Relaxed crystal structures

HgTe (P42/mnm), relaxed in r2SCAN+rVV10:
{"group": "P4_2/mnm", "cell": {"a": 7.956, "c": 4.638}, "sites": [["Hg", "4g", 0.32, 0.68, 0], ["Te", "4f", 0.318, 0.318, 0]]}

HgTe (Pnnm), relaxed in r2SCAN+rVV10:
{"group": "Pnnm", "cell": {"a": 7.971, "b": 7.337, "c": 4.527}, "sites": [["Hg", "4g", 0.7465, 0.0752, 0], ["Te", "4g", 0.1016, 0.2633, 0]]}

Mg3HgTe8 (R-3), relaxed in r2SCAN+rVV10:
{"group": "R-3", "cell": {"a": 9.992, "c": 12.336}, "sites": [["Hg", "3a", 0, 0, 0], ["Mg", "9e", 0.5, 0, 0], ["Te", "6c", 0, 0, 0.3877], ["Te", "18f", 0.2487, 0.9849, 0.8664]]}

Mg3Hg4Te3 (P-43n), relaxed in r2SCAN+rVV10:
{"group": "P-43n", "cell": {"a": 8.294}, "sites": [["Mg", "6d", 0.25, 0, 0.5], ["Te", "6c", 0.25, 0.5, 0], ["Hg", "8e", 0.1305, 0.1305, 0.1305]]}
